Relaxed crystal structures

Ce3Co2B2N3 (I4/mmm), relaxed in r2SCAN:
{"group": "I4/mmm", "cell": {"a": 3.621, "c": 19.568}, "sites": [["Ce", "2a", 0, 0, 0], ["Ce", "4e", 0, 0, 0.3679], ["Co", "4d", 0, 0.5, 0.25], ["B", "4e", 0, 0, 0.1989], ["N", "2b", 0, 0, 0.5], ["N", "4e", 0, 0, 0.1226]]}

Sr2CoN2 (I4/mmm), relaxed in r2SCAN:
{"group": "I4/mmm", "cell": {"a": 3.829, "c": 12.648}, "sites": [["Co", "2a", 0, 0, 0], ["N", "4e", 0, 0, 0.1402], ["Sr", "4e", 0, 0, 0.3484]]}

LaCo2P2 (I4/mmm), relaxed in r2SCAN:
{"group": "I4/mmm", "cell": {"a": 3.805, "c": 11.012}, "sites": [["La", "2a", 0, 0, 0], ["Co", "4d", 0, 0.5, 0.25], ["P", "4e", 0, 0, 0.3503]]}

Ti3Co4Rh2Sn3 (I4/mmm), relaxed in r2SCAN:
{"group": "I4/mmm", "cell": {"a": 4.323, "c": 18.681}, "sites": [["Ti", "2a", 0, 0, 0], ["Sn", "2b", 0, 0, 0.5], ["Co", "8g", 0, 0.5, 0.0815], ["Sn", "4e", 0, 0, 0.1607], ["Ti", "4e", 0, 0, 0.3391], ["Rh", "4d", 0, 0.5, 0.25]]}

ZrTi2Co4Sn (I4/mmm), relaxed in r2SCAN:
{"group": "I4/mmm", "cell": {"a": 4.312, "c": 12.431}, "sites": [["Zr", "2a", 0, 0, 0], ["Sn", "2b", 0, 0, 0.5], ["Co", "8g", 0, 0.5, 0.1372], ["Ti", "4e", 0, 0, 0.2575]]}

Hf2TiCo4Sn (I4/mmm), relaxed in r2SCAN:
{"group": "I4/mmm", "cell": {"a": 4.39, "c": 12.484}, "sites": [["Ti", "2a", 0, 0, 0], ["Sn", "2b", 0, 0, 0.5], ["Co", "8g", 0, 0.5, 0.1239], ["Hf", "4e", 0, 0, 0.2544]]}

ScTi2Co4Sn (I4/mmm), relaxed in r2SCAN:
{"group": "I4/mmm", "cell": {"a": 4.291, "c": 12.374}, "sites": [["Sc", "2a", 0, 0, 0], ["Sn", "2b", 0, 0, 0.5], ["Co", "8g", 0, 0.5, 0.1385], ["Ti", "4e", 0, 0, 0.2562]]}

Zr3Co4Sn (I4/mmm), relaxed in r2SCAN:
{"group": "I4/mmm", "cell": {"a": 4.478, "c": 12.838}, "sites": [["Zr", "2a", 0, 0, 0], ["Sn", "2b", 0, 0, 0.5], ["Co", "8g", 0, 0.5, 0.127], ["Zr", "4e", 0, 0, 0.2589]]}

Zr3Co4Sn (R-3m), relaxed in r2SCAN:
{"group": "R-3m", "cell": {"a": 4.475, "c": 22.191}, "sites": [["Sn", "3a", 0, 0, 0], ["Zr", "3b", 0, 0, 0.5], ["Zr", "6c", 0, 0, 0.2541], ["Co", "6c", 0, 0, 0.1269], ["Co", "6c", 0, 0, 0.3788]]}

Zr3Co4Sn (I41/amd), relaxed in r2SCAN:
{"group": "I4_1/amd", "origin": 1, "cell": {"a": 6.381, "c": 12.635}, "sites": [["Sn", "4a", 0, 0, 0], ["Zr", "4b", 0, 0, 0.5], ["Zr", "8e", 0, 0, 0.2471], ["Co", "16f", 0.2607, 0.25, 0.125]]}
